Relaxed structures: F-43m InAs(110) on F-43m BeSe(110)

3 cells of InAs(110) on 4 of BeSe(110), with [1-1-2] along [1-10]; the film is strained by −2.2% and −2.2% in the plane and +1.9% along its normal. The learned potential PET-MAD placed the film on the substrate, for up to three pairs of terminations. DFT then relaxed up to 6 Å on each side of the interface, with the rest of the substrate held and the rest of the film rigid, and the same atoms of each slab alone.

The interface (33 As, 40 Be, 33 In and 40 Se atoms), relaxed in r2SCAN+rVV10:
146
Lattice="7.291 0 0 0 10.311 0 0 0 56" pbc="T T F"
Se 0.002 1.208 7.579
Se 3.648 1.208 7.579
Se 0.002 6.363 7.579
Se 3.648 6.363 7.579
Be 1.825 2.209 8.127
Be 5.47 2.209 8.127
Be 1.825 7.365 8.127
Be 5.47 7.365 8.127
Be 0.003 0.011 9.457
Be 3.648 0.011 9.457
Se 1.824 3.871 9.519
Se 5.47 3.871 9.519
Be 0.003 5.167 9.457
Be 3.648 5.167 9.457
Se 1.824 9.027 9.519
Se 5.47 9.027 9.519
Se 0.001 1.28 11.326
Se 3.646 1.28 11.326
Be 1.824 2.573 11.348
Be 5.47 2.573 11.348
Se 0.001 6.436 11.326
Se 3.646 6.436 11.326
Be 1.824 7.729 11.348
Be 5.47 7.729 11.348
Be 0 0 13.148
Be 3.646 0 13.148
Se 1.823 3.867 13.148
Se 5.468 3.867 13.148
Be 0 5.155 13.148
Be 3.646 5.155 13.148
Se 1.823 9.022 13.148
Se 5.468 9.022 13.148
Se 0 1.289 14.97
Se 3.646 1.289 14.97
Be 1.823 2.578 14.97
Be 5.468 2.578 14.97
Se 0 6.444 14.97
Se 3.646 6.444 14.97
Be 1.823 7.733 14.97
Be 5.468 7.733 14.97
Be 0 0 16.793
Be 3.646 0 16.793
Se 1.823 3.867 16.793
Se 5.468 3.867 16.793
Be 0 5.155 16.793
Be 3.646 5.155 16.793
Se 1.823 9.022 16.793
Se 5.468 9.022 16.793
Se 0 1.289 18.616
Se 3.646 1.289 18.616
Be 1.823 2.578 18.616
Be 5.468 2.578 18.616
Se 0 6.444 18.616
Se 3.646 6.444 18.616
Be 1.823 7.733 18.616
Be 5.468 7.733 18.616
Be 3.65 0.012 20.401
Se 5.472 3.867 20.448
Be 0.013 5.143 20.414
Be 3.621 5.125 20.445
Se 1.829 9.04 20.443
Se 5.471 9.037 20.365
Be 0.003 0.026 20.475
Se 1.806 3.832 20.467
Be 5.428 7.616 22.056
Se 3.66 1.37 22.222
Se 0.019 6.454 22.181
Be 1.786 2.534 22.317
Be 5.517 2.641 22.321
Se 3.609 6.385 22.266
Be 1.83 7.753 22.281
Se 7.265 1.284 22.375
Be 3.594 9.956 23.444
Se 5.388 8.855 23.78
Be 0.057 5.283 24.031
Se 1.907 3.933 24.131
Se 1.8 9.035 24.139
Be 7.145 10.119 24.133
Se 5.534 3.959 24.151
Be 3.761 5.314 24.278
In 0.752 6.411 26.102
As 3.484 6.5 26.219
As 6.355 0.148 26.267
In 4.135 8.988 26.393
In 6.214 2.691 26.462
As 1.32 3.694 26.529
In 2.647 2.393 28.415
As 2.671 10.123 28.352
In 4.749 6.028 28.455
As 7.201 6.959 28.523
In 0.135 9.551 28.496
As 4.991 3.456 28.595
As 1.391 3.397 30.553
In 1.209 6.023 30.597
In 6.222 2.579 30.714
As 3.67 6.855 30.683
In 3.726 9.448 30.656
As 6.191 10.309 30.666
In 2.492 2.583 32.831
As 4.959 3.416 32.831
In 4.923 6.02 32.831
As 0.098 6.853 32.831
In 0.062 9.457 32.831
As 2.529 10.29 32.831
In 6.138 2.583 35.024
As 1.313 3.416 35.024
In 1.277 6.02 35.024
As 3.744 6.853 35.024
In 3.708 9.457 35.024
As 6.174 10.29 35.024
In 2.492 2.583 37.217
As 4.959 3.416 37.217
In 4.923 6.02 37.217
As 0.098 6.853 37.217
In 0.062 9.457 37.217
As 2.529 10.29 37.217
In 6.138 2.583 39.41
As 1.313 3.416 39.41
In 1.277 6.02 39.41
As 3.744 6.853 39.41
In 3.708 9.457 39.41
As 6.174 10.29 39.41
In 2.492 2.583 41.603
As 4.959 3.416 41.602
In 4.923 6.02 41.603
As 0.098 6.853 41.602
In 0.062 9.457 41.603
As 2.529 10.29 41.602
In 6.157 2.567 43.758
As 1.339 3.395 43.818
In 1.296 6.004 43.758
As 3.77 6.832 43.818
In 3.726 9.441 43.758
As 6.2 10.269 43.818
As 4.952 3.412 45.946
As 0.091 6.849 45.946
As 2.522 10.286 45.946
In 2.48 2.582 46.07
In 4.911 6.019 46.07
In 0.05 9.456 46.07
In 6.505 2.311 47.7
In 1.645 5.748 47.7
In 4.075 9.185 47.7
As 1.502 3.271 48.446
As 3.932 6.708 48.446
As 6.362 10.146 48.446

The strained slab of F-43m InAs(110) alone (33 As and 33 In atoms), relaxed in r2SCAN+rVV10:
66
Lattice="7.291 0 0 0 10.311 0 0 0 35.84" pbc="T T F"
As 1.492 3.281 6.685
As 3.923 6.718 6.685
As 6.353 10.155 6.685
In 6.498 2.318 7.431
In 1.637 5.755 7.431
In 4.068 9.193 7.431
In 2.473 2.585 9.048
In 4.904 6.022 9.047
In 0.043 9.459 9.047
As 4.949 3.413 9.199
As 0.088 6.85 9.199
As 2.518 10.287 9.199
As 1.341 3.393 11.311
As 3.772 6.83 11.311
As 6.202 10.267 11.311
In 6.156 2.566 11.378
In 1.296 6.003 11.378
In 3.726 9.44 11.378
In 2.489 2.584 13.533
As 4.955 3.417 13.533
In 4.919 6.021 13.533
As 0.095 6.854 13.533
In 0.059 9.458 13.533
As 2.525 10.291 13.533
In 6.134 2.584 15.726
As 1.31 3.417 15.726
In 1.274 6.021 15.726
As 3.74 6.854 15.726
In 3.704 9.458 15.726
As 6.171 10.291 15.726
In 2.489 2.584 17.919
As 4.955 3.417 17.919
In 4.919 6.021 17.919
As 0.095 6.854 17.919
In 0.059 9.458 17.919
As 2.525 10.291 17.919
In 6.134 2.584 20.112
As 1.31 3.417 20.111
In 1.274 6.021 20.112
As 3.74 6.854 20.111
In 3.704 9.458 20.112
As 6.171 10.291 20.111
In 2.489 2.584 22.305
As 4.955 3.417 22.304
In 4.919 6.021 22.305
As 0.095 6.854 22.304
In 0.059 9.458 22.305
As 2.525 10.291 22.304
In 6.153 2.567 24.46
As 1.336 3.396 24.52
In 1.292 6.004 24.46
As 3.766 6.833 24.52
In 3.723 9.441 24.46
As 6.196 10.27 24.52
As 4.949 3.412 26.648
As 0.088 6.849 26.648
As 2.518 10.287 26.648
In 2.477 2.583 26.772
In 4.907 6.02 26.772
In 0.046 9.457 26.772
In 6.502 2.312 28.402
In 1.641 5.749 28.402
In 4.072 9.186 28.402
As 1.498 3.272 29.148
As 3.928 6.709 29.148
As 6.359 10.146 29.148
